Relaxed structures from a DFT study of these cases:
- a 2-atom Cu cluster on Si(110), with one H on each top Si atom
- a single Cu adatom on Si(110), with one H on each top Si atom
- a 3-atom Cu cluster on Si(110), with one H on each top Si atom
- a 4-atom Cu cluster on Si(110), with one H on each top Si atom
- a 5-atom Cu cluster on Si(110), with one H on each top Si atom
- a 6-atom Cu cluster on Si(110), with one H on each top Si atom

They can include metastable forms and reference structures, such as a clean host or a free molecule. Learned potentials proposed many of the starting structures, and made any amorphous part.

A slab (Cu5H24Si60, net moment 1 μB), relaxed in r2SCAN+rVV10 with the first 24 atoms held:
89
Lattice="11.531 0 0 0 10.8715 0 0 0 28.6" pbc="T T F"
H 0 0.874 2
H 3.844 0.874 2
H 7.687 0.874 2
H 1.922 3.203 2
H 5.766 3.203 2
H 9.609 3.203 2
H 0 6.31 2
H 3.844 6.31 2
H 7.687 6.31 2
H 1.922 8.639 2
H 5.766 8.639 2
H 9.609 8.639 2
Si 0 0 3.214
Si 3.844 0 3.214
Si 7.687 0 3.214
Si 1.922 4.077 3.214
Si 5.766 4.077 3.214
Si 9.609 4.077 3.214
Si 0 5.436 3.214
Si 3.844 5.436 3.214
Si 7.687 5.436 3.214
Si 1.922 9.513 3.214
Si 5.766 9.513 3.214
Si 9.609 9.513 3.214
Si 3.843 1.361 5.124
Si 7.689 1.359 5.132
Si 11.527 1.36 5.129
Si 1.919 2.716 5.126
Si 5.766 2.715 5.121
Si 9.607 2.721 5.134
Si 3.846 6.797 5.128
Si 7.688 6.795 5.126
Si 11.529 6.798 5.121
Si 1.921 8.152 5.125
Si 5.769 8.155 5.131
Si 9.607 8.156 5.13
Si 1.919 4.078 7.043
Si 5.768 4.078 7.033
Si 3.844 5.434 7.046
Si 7.69 5.434 7.038
Si 11.525 5.433 7.031
Si 1.916 9.52 7.035
Si 3.843 10.863 7.031
Si 7.692 0.011 7.061
Si 11.524 0.008 7.053
Si 9.606 4.072 7.059
Si 5.771 9.515 7.051
Si 9.606 9.514 7.051
Si 3.834 1.34 8.949
Si 1.915 2.701 8.948
Si 5.761 2.682 8.922
Si 0.001 6.819 8.924
Si 7.716 1.369 8.987
Si 11.51 1.368 8.972
Si 9.614 2.772 9.019
Si 3.84 6.803 8.959
Si 7.679 6.787 8.953
Si 1.924 8.17 8.956
Si 5.766 8.159 8.972
Si 9.595 8.155 8.972
Si 5.697 4.075 10.797
Si 0.052 5.451 10.819
Si 1.921 4.055 10.859
Si 3.805 5.438 10.871
Si 7.614 5.43 10.912
Si 1.919 9.527 10.873
Si 5.766 9.527 10.884
Si 9.614 9.511 10.892
Si 3.842 10.866 10.87
Si 7.693 10.864 10.899
Si 11.527 10.867 10.879
Si 9.603 4.188 11.007
H 7.425 6.661 11.915
H 5.652 3.06 12.026
H 0.36 6.466 12.013
H 3.836 0.879 12.076
H 7.69 0.869 12.113
H 11.527 0.861 12.097
H 1.889 3.219 12.095
H 9.663 3.212 12.131
H 3.837 6.273 12.108
H 9.643 8.597 12.09
H 1.925 8.651 12.084
H 5.75 8.662 12.102
Cu 10.463 6.198 12.757
Cu 6.648 3.962 12.976
Cu 8.185 5.775 13.097
Cu 9.52 6.094 14.936
Cu 7.598 4.65 15.015

A slab (Cu5H24Si60, net moment 1 μB), relaxed in r2SCAN+rVV10 with the first 24 atoms held:
89
Lattice="11.531 0 0 0 10.8715 0 0 0 28.6" pbc="T T F"
H 0 0.874 2
H 3.844 0.874 2
H 7.687 0.874 2
H 1.922 3.203 2
H 5.766 3.203 2
H 9.609 3.203 2
H 0 6.31 2
H 3.844 6.31 2
H 7.687 6.31 2
H 1.922 8.639 2
H 5.766 8.639 2
H 9.609 8.639 2
Si 0 0 3.214
Si 3.844 0 3.214
Si 7.687 0 3.214
Si 1.922 4.077 3.214
Si 5.766 4.077 3.214
Si 9.609 4.077 3.214
Si 0 5.436 3.214
Si 3.844 5.436 3.214
Si 7.687 5.436 3.214
Si 1.922 9.513 3.214
Si 5.766 9.513 3.214
Si 9.609 9.513 3.214
Si 0 1.36 5.126
Si 3.842 1.362 5.12
Si 7.69 1.359 5.131
Si 1.92 2.72 5.128
Si 5.767 2.715 5.127
Si 9.611 2.721 5.134
Si 0 6.796 5.134
Si 3.842 6.797 5.129
Si 7.688 6.798 5.124
Si 1.921 8.155 5.135
Si 5.766 8.153 5.129
Si 9.61 8.152 5.122
Si 1.917 4.086 7.043
Si 5.762 4.087 7.034
Si 7.683 5.435 7.038
Si 5.763 9.513 7.048
Si 9.612 9.507 7.041
Si 0.002 10.865 7.037
Si 3.839 10.866 7.028
Si 9.609 4.084 7.055
Si 0.001 5.449 7.065
Si 3.839 5.445 7.052
Si 1.919 9.505 7.061
Si 7.688 10.867 7.051
Si 3.843 1.389 8.909
Si 11.516 1.353 8.948
Si 1.907 2.713 8.949
Si 9.607 8.113 8.937
Si 7.681 1.368 8.964
Si 5.768 2.737 8.955
Si 9.606 2.726 8.976
Si 0.028 6.789 9.007
Si 3.825 6.798 8.976
Si 7.668 6.789 8.958
Si 1.927 8.191 9.016
Si 5.748 8.153 8.968
Si 3.843 0.071 10.834
Si 9.529 9.52 10.8
Si 7.63 0.005 10.881
Si 11.441 0.018 10.914
Si 1.95 4.045 10.877
Si 5.771 4.09 10.876
Si 9.606 4.089 10.895
Si 0.021 5.399 10.921
Si 3.845 5.422 10.882
Si 7.689 5.439 10.876
Si 5.718 9.53 10.875
Si 1.898 9.63 10.957
H 11.144 1.299 11.849
H 4.16 1.067 12.026
H 7.684 0.848 12.113
H 2.023 3.047 12.072
H 5.776 3.212 12.087
H 9.568 3.224 12.113
H 0.036 6.276 12.136
H 3.822 6.284 12.104
H 7.679 6.32 12.085
H 9.519 8.54 12.058
H 5.681 8.692 12.112
H 1.957 8.744 12.157
Cu 2.603 1.326 12.51
Cu 10.594 9.465 12.927
Cu 0.449 0.545 13.058
Cu 1.942 0.856 14.762
Cu 0.211 10.057 14.887

A slab (Cu5H24Si60, net moment 1 μB), relaxed in r2SCAN+rVV10 with the first 24 atoms held:
89
Lattice="11.531 0 0 0 10.8715 0 0 0 28.6" pbc="T T F"
H 0 0.874 2
H 3.844 0.874 2
H 7.687 0.874 2
H 1.922 3.203 2
H 5.766 3.203 2
H 9.609 3.203 2
H 0 6.31 2
H 3.844 6.31 2
H 7.687 6.31 2
H 1.922 8.639 2
H 5.766 8.639 2
H 9.609 8.639 2
Si 0 0 3.214
Si 3.844 0 3.214
Si 7.687 0 3.214
Si 1.922 4.077 3.214
Si 5.766 4.077 3.214
Si 9.609 4.077 3.214
Si 0 5.436 3.214
Si 3.844 5.436 3.214
Si 7.687 5.436 3.214
Si 1.922 9.513 3.214
Si 5.766 9.513 3.214
Si 9.609 9.513 3.214
Si 0.002 1.364 5.123
Si 3.843 1.362 5.134
Si 7.689 1.362 5.129
Si 1.923 2.721 5.134
Si 5.765 2.719 5.132
Si 9.611 2.717 5.127
Si 0.002 6.787 5.138
Si 3.843 6.792 5.131
Si 7.686 6.795 5.126
Si 1.919 8.152 5.123
Si 5.763 8.152 5.122
Si 9.61 8.15 5.127
Si 11.522 0.008 7.043
Si 9.614 4.075 7.043
Si 7.694 5.426 7.037
Si 1.918 9.524 7.031
Si 5.762 9.527 7.027
Si 9.605 9.517 7.04
Si 3.841 0.009 7.062
Si 7.688 0.009 7.054
Si 1.926 4.063 7.067
Si 5.767 4.068 7.059
Si 0.007 5.433 7.068
Si 3.844 5.428 7.051
Si 11.511 1.398 8.942
Si 7.708 6.786 8.947
Si 1.911 8.134 8.92
Si 5.782 8.128 8.905
Si 3.853 1.343 9.014
Si 7.69 1.365 8.981
Si 1.922 2.724 9.017
Si 5.764 2.723 9
Si 9.581 2.764 8.995
Si 3.845 6.791 8.967
Si 11.524 6.773 9.006
Si 9.624 8.155 8.953
Si 5.861 9.447 10.83
Si 1.942 9.561 10.78
Si 11.516 0.019 10.855
Si 1.851 4.136 10.908
Si 5.747 4.122 10.895
Si 9.581 4.194 10.88
Si 3.805 5.433 10.886
Si 7.585 5.568 10.948
Si 9.63 9.439 10.92
Si 3.923 10.804 10.934
Si 7.751 10.842 10.887
Si 11.508 5.559 11.024
H 7.688 0.799 12.128
H 0.019 0.887 12.071
H 1.904 3.257 12.118
H 5.755 3.256 12.114
H 9.593 3.252 12.052
H 3.825 6.331 12.085
H 5.888 8.466 12.05
H 1.842 8.628 12.069
Cu 0.156 8.669 12.098
H 3.912 0.765 12.172
Cu 7.38 7.59 12.224
Cu 8.931 5.828 12.782
Cu 11.134 6.588 13.035
Cu 9.49 8.358 13.005
H 7.955 8.534 13.452
H 11.087 8.186 13.675
H 10.053 5.693 13.932

A slab (Cu5H24Si60, net moment 1 μB), relaxed in PBEsol with the first 24 atoms held:
89
Lattice="11.531 0 0 0 10.8715 0 0 0 28.6" pbc="T T F"
H 0 0.874 2
H 3.844 0.874 2
H 7.687 0.874 2
H 1.922 3.203 2
H 5.766 3.203 2
H 9.609 3.203 2
H 0 6.31 2
H 3.844 6.31 2
H 7.687 6.31 2
H 1.922 8.639 2
H 5.766 8.639 2
H 9.609 8.639 2
Si 0 0 3.214
Si 3.844 0 3.214
Si 7.687 0 3.214
Si 1.922 4.077 3.214
Si 5.766 4.077 3.214
Si 9.609 4.077 3.214
Si 0 5.436 3.214
Si 3.844 5.436 3.214
Si 7.687 5.436 3.214
Si 1.922 9.513 3.214
Si 5.766 9.513 3.214
Si 9.609 9.513 3.214
Si 3.843 1.364 5.121
Si 7.689 1.36 5.13
Si 11.525 1.361 5.127
Si 1.919 2.716 5.125
Si 5.767 2.715 5.118
Si 9.607 2.723 5.137
Si 3.844 6.797 5.127
Si 7.687 6.796 5.123
Si 11.528 6.799 5.118
Si 1.92 8.151 5.123
Si 5.768 8.155 5.129
Si 9.606 8.156 5.129
Si 1.916 4.078 7.04
Si 5.768 4.077 7.03
Si 3.842 5.431 7.043
Si 7.691 5.43 7.031
Si 11.523 5.432 7.025
Si 1.912 9.527 7.026
Si 5.771 9.52 7.045
Si 9.602 9.518 7.045
Si 3.842 10.862 7.024
Si 7.693 0.018 7.062
Si 11.518 0.013 7.052
Si 9.606 4.072 7.063
Si 3.829 1.337 8.942
Si 1.911 2.694 8.941
Si 5.761 2.671 8.912
Si 3.836 6.809 8.949
Si 7.67 6.796 8.938
Si 11.529 6.833 8.903
Si 1.923 8.178 8.945
Si 7.724 1.372 8.992
Si 11.498 1.37 8.973
Si 9.615 2.79 9.038
Si 5.759 8.166 8.965
Si 9.591 8.159 8.965
Si 1.915 4.055 10.845
Si 5.675 4.076 10.776
Si 0.061 5.469 10.799
Si 3.791 5.444 10.858
Si 7.593 5.438 10.886
Si 1.915 9.529 10.864
Si 5.764 9.53 10.876
Si 9.612 9.499 10.892
Si 3.84 10.865 10.864
Si 7.695 10.858 10.895
Si 11.521 10.861 10.874
Si 9.6 4.223 11.023
H 7.411 6.69 11.909
H 5.635 3.057 12.037
H 0.394 6.493 12.011
H 3.833 0.888 12.079
H 7.688 0.87 12.121
H 11.518 0.861 12.104
H 1.876 3.224 12.1
H 3.829 6.275 12.113
H 9.651 8.542 12.084
H 1.918 8.639 12.082
H 5.753 8.651 12.101
H 9.652 3.251 12.171
Cu 10.458 6.238 12.681
Cu 6.667 3.981 12.908
Cu 8.198 5.793 13.053
Cu 7.669 4.594 14.939
Cu 9.557 6.086 14.875

A slab (Cu5H24Si60, net moment 1 μB), relaxed in rev-vdW-DF2 with the first 24 atoms held:
89
Lattice="11.531 0 0 0 10.8715 0 0 0 28.6" pbc="T T F"
H 0 0.874 2
H 3.844 0.874 2
H 7.687 0.874 2
H 1.922 3.203 2
H 5.766 3.203 2
H 9.609 3.203 2
H 0 6.31 2
H 3.844 6.31 2
H 7.687 6.31 2
H 1.922 8.639 2
H 5.766 8.639 2
H 9.609 8.639 2
Si 0 0 3.214
Si 3.844 0 3.214
Si 7.687 0 3.214
Si 1.922 4.077 3.214
Si 5.766 4.077 3.214
Si 9.609 4.077 3.214
Si 0 5.436 3.214
Si 3.844 5.436 3.214
Si 7.687 5.436 3.214
Si 1.922 9.513 3.214
Si 5.766 9.513 3.214
Si 9.609 9.513 3.214
Si 3.844 1.358 5.137
Si 7.689 1.356 5.145
Si 11.527 1.357 5.142
Si 1.92 2.72 5.14
Si 5.767 2.719 5.133
Si 9.607 2.724 5.146
Si 3.845 6.794 5.141
Si 7.688 6.792 5.137
Si 11.529 6.795 5.134
Si 1.921 8.155 5.138
Si 5.769 8.158 5.144
Si 9.607 8.159 5.143
Si 7.692 0.014 7.086
Si 11.522 0.009 7.077
Si 1.918 4.078 7.069
Si 5.768 4.079 7.056
Si 9.606 4.071 7.081
Si 3.843 5.438 7.072
Si 7.691 5.437 7.063
Si 11.524 5.438 7.058
Si 1.915 9.518 7.06
Si 5.771 9.511 7.077
Si 9.604 9.511 7.076
Si 3.844 10.863 7.057
Si 3.834 1.337 8.986
Si 7.713 1.369 9.023
Si 11.509 1.364 9.008
Si 1.916 2.703 8.985
Si 5.76 2.689 8.957
Si 3.838 6.803 8.998
Si 7.677 6.782 8.996
Si 11.528 6.82 8.963
Si 1.922 8.177 8.995
Si 5.766 8.163 9.014
Si 9.592 8.16 9.012
Si 9.616 2.775 9.051
Si 3.84 0.002 10.925
Si 11.524 0.003 10.933
Si 1.919 4.05 10.911
Si 5.694 4.072 10.852
Si 3.801 5.442 10.924
Si 0.05 5.456 10.873
Si 1.916 9.529 10.928
Si 5.763 9.528 10.94
Si 9.608 9.515 10.943
Si 7.689 0.002 10.951
Si 7.614 5.426 10.972
Si 9.606 4.177 11.053
H 7.402 6.655 11.984
H 3.833 0.906 12.13
H 11.521 0.89 12.149
H 5.629 3.035 12.073
H 0.372 6.482 12.066
H 1.922 8.634 12.139
H 9.636 8.587 12.142
H 7.688 0.897 12.165
H 1.884 3.198 12.15
H 9.668 3.2 12.191
H 3.833 6.293 12.164
H 5.75 8.646 12.159
Cu 10.484 6.194 12.864
Cu 6.613 3.924 13.082
Cu 8.173 5.769 13.2
Cu 7.565 4.617 15.14
Cu 9.537 6.075 15.066

A slab (Cu6H24Si60), relaxed in r2SCAN+rVV10 with the first 24 atoms held:
90
Lattice="11.531 0 0 0 10.8715 0 0 0 28.6" pbc="T T F"
H 0 0.874 2
H 3.844 0.874 2
H 7.687 0.874 2
H 1.922 3.203 2
H 5.766 3.203 2
H 9.609 3.203 2
H 0 6.31 2
H 3.844 6.31 2
H 7.687 6.31 2
H 1.922 8.639 2
H 5.766 8.639 2
H 9.609 8.639 2
Si 0 0 3.214
Si 3.844 0 3.214
Si 7.687 0 3.214
Si 1.922 4.077 3.214
Si 5.766 4.077 3.214
Si 9.609 4.077 3.214
Si 0 5.436 3.214
Si 3.844 5.436 3.214
Si 7.687 5.436 3.214
Si 1.922 9.513 3.214
Si 5.766 9.513 3.214
Si 9.609 9.513 3.214
Si 3.844 1.358 5.148
Si 7.689 1.372 5.12
Si 11.529 1.371 5.12
Si 1.923 2.719 5.135
Si 5.763 2.718 5.133
Si 9.609 2.72 5.125
Si 0.003 6.785 5.139
Si 3.844 6.797 5.102
Si 7.687 6.784 5.14
Si 9.609 8.15 5.132
Si 1.919 8.156 5.124
Si 5.769 8.155 5.122
Si 7.695 0.037 7.045
Si 11.519 0.034 7.045
Si 3.846 5.41 6.98
Si 5.784 9.549 7.014
Si 9.606 9.535 7.034
Si 1.902 9.552 7.016
Si 3.844 0.01 7.096
Si 1.933 4.044 7.082
Si 5.756 4.041 7.081
Si 9.611 4.052 7.062
Si 0.003 5.403 7.055
Si 7.688 5.4 7.055
Si 3.844 6.891 8.767
Si 7.705 6.798 8.943
Si 11.514 6.81 8.936
Si 1.889 8.163 8.885
Si 5.802 8.157 8.879
Si 9.606 8.175 8.944
Si 0.004 1.349 9.006
Si 7.684 1.351 9.005
Si 1.938 2.69 9.036
Si 5.75 2.694 9.036
Si 9.61 2.717 9.008
Si 3.847 1.318 9.09
Si 3.846 5.525 10.585
Si 0.034 5.407 10.813
Si 7.644 5.396 10.823
Si 1.891 9.416 10.846
Si 5.804 9.409 10.838
Si 2.006 4.113 10.902
Si 5.674 4.093 10.925
Si 9.608 4.109 10.921
Si 9.609 9.497 10.878
Si 0.011 10.822 10.896
Si 7.678 10.822 10.894
Si 3.849 10.671 10.963
H 3.84 6.543 11.784
H 1.845 8.488 12.022
H 5.849 8.48 12.014
H 0.025 0.801 12.122
H 7.656 0.803 12.119
H 9.616 3.259 12.149
H 9.61 8.584 12.063
H 0.097 6.288 12.153
H 7.585 6.279 12.162
H 3.88 10.719 12.563
Cu 1.475 5.461 12.74
Cu 6.195 5.469 12.746
Cu 3.845 1.391 12.763
Cu 2.503 3.307 13.007
Cu 5.178 3.307 13.035
Cu 3.836 5.3 13.051
H 2.357 1.719 13.266
H 5.29 1.729 13.373

A slab (Cu6H24Si60), relaxed in r2SCAN+rVV10 with the first 24 atoms held:
90
Lattice="11.531 0 0 0 10.8715 0 0 0 28.6" pbc="T T F"
H 0 0.874 2
H 3.844 0.874 2
H 7.687 0.874 2
H 1.922 3.203 2
H 5.766 3.203 2
H 9.609 3.203 2
H 0 6.31 2
H 3.844 6.31 2
H 7.687 6.31 2
H 1.922 8.639 2
H 5.766 8.639 2
H 9.609 8.639 2
Si 0 0 3.214
Si 3.844 0 3.214
Si 7.687 0 3.214
Si 1.922 4.077 3.214
Si 5.766 4.077 3.214
Si 9.609 4.077 3.214
Si 0 5.436 3.214
Si 3.844 5.436 3.214
Si 7.687 5.436 3.214
Si 1.922 9.513 3.214
Si 5.766 9.513 3.214
Si 9.609 9.513 3.214
Si 0.003 1.36 5.128
Si 3.843 1.357 5.138
Si 7.686 1.356 5.129
Si 1.923 2.722 5.143
Si 5.764 2.717 5.129
Si 9.61 2.712 5.119
Si 0.004 6.793 5.132
Si 3.84 6.791 5.13
Si 7.688 6.806 5.125
Si 1.923 8.153 5.117
Si 5.757 8.151 5.125
Si 9.616 8.157 5.135
Si 5.767 4.085 7.041
Si 9.605 4.079 7.023
Si 7.691 5.438 7.033
Si 1.922 9.508 7.03
Si 5.756 9.503 7.046
Si 7.678 10.85 7.037
Si 0.014 0.008 7.051
Si 3.839 0.004 7.069
Si 1.925 4.077 7.078
Si 3.843 5.438 7.058
Si 11.529 5.433 7.057
Si 9.619 9.518 7.063
Si 7.671 1.341 8.941
Si 9.585 2.68 8.901
Si 1.915 8.169 8.945
Si 0.009 1.393 8.959
Si 3.855 1.383 8.992
Si 5.769 2.733 8.962
Si 1.936 2.76 9.037
Si 0.003 6.793 8.981
Si 3.833 6.809 8.971
Si 7.697 6.773 8.967
Si 5.78 8.13 8.953
Si 9.609 8.148 8.987
Si 9.562 3.986 10.817
Si 0.061 10.807 10.823
Si 3.854 10.758 10.826
Si 7.687 0.01 10.873
Si 5.739 4.095 10.872
Si 11.453 5.346 10.85
Si 7.689 5.396 10.873
Si 3.855 5.509 10.935
Si 1.941 9.393 10.944
Si 5.815 9.475 10.866
Si 9.608 9.537 10.9
Si 1.93 4.143 10.999
H 1.698 7.871 11.728
H 9.592 3.121 12.037
H 0.171 0.882 12.101
H 7.667 0.882 12.087
H 5.725 3.217 12.084
H 7.746 6.257 12.095
H 5.858 8.603 12.083
H 3.826 0.545 12.237
H 1.936 3.25 12.197
H 10.847 6.1 12.152
H 4.38 6.406 12.169
H 9.388 8.602 12.163
Cu 3.058 7.193 12.627
Cu 0.69 6.676 12.658
Cu 10.874 8.72 12.878
Cu 3.298 9.731 12.97
Cu 0.928 10.5 12.98
Cu 1.534 8.454 13.865

A slab (Cu6H24Si60), relaxed in r2SCAN+rVV10 with the first 24 atoms held:
90
Lattice="11.531 0 0 0 10.8715 0 0 0 28.6" pbc="T T F"
H 0 0.874 2
H 3.844 0.874 2
H 7.687 0.874 2
H 1.922 3.203 2
H 5.766 3.203 2
H 9.609 3.203 2
H 0 6.31 2
H 3.844 6.31 2
H 7.687 6.31 2
H 1.922 8.639 2
H 5.766 8.639 2
H 9.609 8.639 2
Si 0 0 3.214
Si 3.844 0 3.214
Si 7.687 0 3.214
Si 1.922 4.077 3.214
Si 5.766 4.077 3.214
Si 9.609 4.077 3.214
Si 0 5.436 3.214
Si 3.844 5.436 3.214
Si 7.687 5.436 3.214
Si 1.922 9.513 3.214
Si 5.766 9.513 3.214
Si 9.609 9.513 3.214
Si 0 1.366 5.109
Si 3.843 1.359 5.13
Si 7.688 1.36 5.129
Si 1.922 2.724 5.132
Si 5.765 2.719 5.131
Si 9.609 2.724 5.132
Si 0.001 6.795 5.134
Si 3.844 6.795 5.128
Si 7.688 6.795 5.128
Si 1.924 8.151 5.129
Si 5.766 8.15 5.131
Si 9.608 8.151 5.129
Si 5.766 4.092 7.042
Si 0.002 10.848 6.989
Si 3.846 10.854 7.039
Si 7.689 10.856 7.038
Si 1.922 4.092 7.051
Si 9.61 4.093 7.051
Si 7.686 5.45 7.056
Si 0.001 5.459 7.075
Si 3.844 5.451 7.056
Si 1.923 9.497 7.055
Si 5.767 9.5 7.059
Si 9.61 9.497 7.055
Si 0.003 1.334 8.874
Si 3.856 1.362 8.939
Si 7.681 1.368 8.933
Si 1.922 2.697 8.942
Si 9.615 2.697 8.941
Si 5.767 2.733 8.957
Si 0.001 6.815 9.015
Si 3.834 6.804 8.987
Si 7.698 6.802 8.987
Si 1.926 8.184 9.016
Si 5.765 8.158 9
Si 9.604 8.183 9.015
Si 0 0.045 10.83
Si 3.855 0.009 10.859
Si 7.677 0.014 10.852
Si 1.939 4.027 10.871
Si 9.597 4.026 10.872
Si 5.767 4.083 10.88
Si 0.002 5.333 10.855
Si 3.835 5.413 10.883
Si 7.7 5.41 10.883
Si 5.767 9.536 10.925
Si 1.919 9.564 10.996
Si 9.611 9.565 10.993
H 11.519 1.323 11.766
H 3.861 0.967 12.12
H 7.665 0.976 12.11
H 1.946 3.143 12.087
H 9.589 3.142 12.088
H 5.766 3.196 12.086
H 3.813 6.269 12.11
H 7.725 6.263 12.112
H 1.794 8.381 12.058
H 9.744 8.381 12.051
H 0.003 6.128 12.184
H 5.776 8.693 12.158
Cu 2.385 0.398 12.757
Cu 9.132 0.394 12.757
Cu 11.524 0.463 13.215
Cu 1.201 9.301 13.35
Cu 11.524 7.295 13.371
Cu 10.316 9.3 13.355

A slab (Cu6H24Si60), relaxed in r2SCAN+rVV10 with the first 24 atoms held:
90
Lattice="11.531 0 0 0 10.8715 0 0 0 28.6" pbc="T T F"
H 0 0.874 2
H 3.844 0.874 2
H 7.687 0.874 2
H 1.922 3.203 2
H 5.766 3.203 2
H 9.609 3.203 2
H 0 6.31 2
H 3.844 6.31 2
H 7.687 6.31 2
H 1.922 8.639 2
H 5.766 8.639 2
H 9.609 8.639 2
Si 0 0 3.214
Si 3.844 0 3.214
Si 7.687 0 3.214
Si 1.922 4.077 3.214
Si 5.766 4.077 3.214
Si 9.609 4.077 3.214
Si 0 5.436 3.214
Si 3.844 5.436 3.214
Si 7.687 5.436 3.214
Si 1.922 9.513 3.214
Si 5.766 9.513 3.214
Si 9.609 9.513 3.214
Si 3.845 1.348 5.14
Si 7.688 1.349 5.141
Si 11.528 1.363 5.102
Si 1.927 2.714 5.117
Si 5.765 2.715 5.134
Si 9.603 2.72 5.132
Si -0.001 6.796 5.138
Si 3.848 6.811 5.12
Si 7.685 6.801 5.125
Si 1.92 8.157 5.136
Si 5.771 8.159 5.129
Si 9.607 8.154 5.135
Si 1.943 4.109 7.003
Si 5.758 4.095 7.041
Si 9.591 4.108 7.037
Si 3.85 5.472 7.043
Si 11.524 10.849 6.982
Si 0 5.439 7.067
Si 7.675 5.463 7.054
Si 1.913 9.489 7.081
Si 5.773 9.493 7.068
Si 9.615 9.48 7.081
Si 3.848 10.837 7.057
Si 7.695 10.854 7.069
Si 11.529 1.45 8.778
Si 1.959 2.702 8.858
Si 3.855 1.341 8.96
Si 7.681 1.4 8.955
Si 5.753 2.732 8.956
Si 9.598 2.762 8.95
Si 0.014 6.742 9.039
Si 3.834 6.79 9.001
Si 7.688 6.785 9.01
Si 1.901 8.137 9.031
Si 9.631 8.114 9.025
Si 5.762 8.151 9.009
Si 0.013 0.074 10.589
Si 1.936 3.968 10.793
Si 3.759 10.803 10.844
Si 7.695 10.846 10.81
Si 9.607 4.047 10.927
Si 5.764 4.064 10.884
Si 0.038 5.328 10.948
Si 3.82 5.373 10.878
Si 7.688 5.405 10.917
Si 5.743 9.54 10.925
Si 9.68 9.568 10.867
Si 1.803 9.46 10.985
H 11.516 1.11 11.779
H 1.964 3.067 11.992
H 9.569 3.115 12.1
H 5.756 3.157 12.074
H 3.765 6.219 12.11
H 7.649 6.277 12.128
H 3.702 0.825 12.178
H 7.76 0.84 12.17
H 1.002 5.861 12.22
H 5.778 8.687 12.151
Cu 9.1 10.848 12.744
Cu 2.295 0.041 12.762
Cu 11.47 6.772 12.783
H 9.936 7.081 13.039
Cu 10.157 8.716 12.969
Cu 11.461 10.753 13.028
Cu 1.244 8.766 13.136
H 0.985 7.362 13.883

A slab (Cu6H24Si60), relaxed in r2SCAN+rVV10 with the first 24 atoms held:
90
Lattice="11.531 0 0 0 10.8715 0 0 0 28.6" pbc="T T F"
H 0 0.874 2
H 3.844 0.874 2
H 7.687 0.874 2
H 1.922 3.203 2
H 5.766 3.203 2
H 9.609 3.203 2
H 0 6.31 2
H 3.844 6.31 2
H 7.687 6.31 2
H 1.922 8.639 2
H 5.766 8.639 2
H 9.609 8.639 2
Si 0 0 3.214
Si 3.844 0 3.214
Si 7.687 0 3.214
Si 1.922 4.077 3.214
Si 5.766 4.077 3.214
Si 9.609 4.077 3.214
Si 0 5.436 3.214
Si 3.844 5.436 3.214
Si 7.687 5.436 3.214
Si 1.922 9.513 3.214
Si 5.766 9.513 3.214
Si 9.609 9.513 3.214
Si 0.006 1.364 5.126
Si 3.844 1.362 5.115
Si 7.682 1.356 5.135
Si 1.925 2.723 5.131
Si 5.764 2.719 5.128
Si 9.608 2.709 5.125
Si -0.001 6.795 5.127
Si 3.844 6.79 5.142
Si 7.688 6.798 5.121
Si 1.923 8.152 5.127
Si 5.765 8.154 5.133
Si 9.61 8.157 5.128
Si 0.012 0.013 7.048
Si 3.844 0.007 7.025
Si 9.606 4.067 7.04
Si 7.691 5.431 7.028
Si 11.526 5.425 7.037
Si 1.928 9.513 7.041
Si 9.62 9.539 7.034
Si 7.68 -0.001 7.063
Si 1.921 4.074 7.06
Si 5.767 4.075 7.051
Si 3.842 5.433 7.074
Si 5.754 9.509 7.058
Si 3.841 1.342 8.943
Si 7.708 6.84 8.901
Si 11.525 6.791 8.943
Si 1.91 8.138 8.947
Si 9.626 8.177 8.936
Si 7.689 1.364 8.989
Si 11.529 1.363 8.978
Si 1.931 2.708 8.978
Si 5.762 2.713 8.973
Si 9.611 2.728 8.976
Si 3.827 6.763 9.022
Si 5.753 8.132 8.973
Si 5.845 4.17 10.825
Si 7.74 5.525 10.809
Si 1.93 9.56 10.826
Si 3.805 0.112 10.938
Si 1.91 4.034 10.929
Si 9.617 4.122 10.868
Si 0.024 5.442 10.86
Si 9.612 9.492 10.881
Si 5.699 9.586 10.851
Si 7.693 10.844 10.902
Si 11.508 10.867 10.89
Si 3.842 5.386 10.985
H 4.016 1.642 11.706
H 7.699 6.381 12.035
H 11.485 0.86 12.117
H 9.566 3.273 12.098
H 6.464 3.394 12.114
H 0.032 6.316 12.073
H 9.61 8.61 12.086
H 1.959 8.729 12.094
H 5.563 8.675 12.144
H 7.901 0.909 12.158
H 1.365 3.155 12.162
H 3.851 6.271 12.186
Cu 5.083 2.827 12.592
Cu 2.71 2.455 12.673
Cu 6.41 0.783 12.88
Cu 2.403 10.867 12.944
Cu 4.74 9.946 12.98
Cu 4.232 1.135 13.91
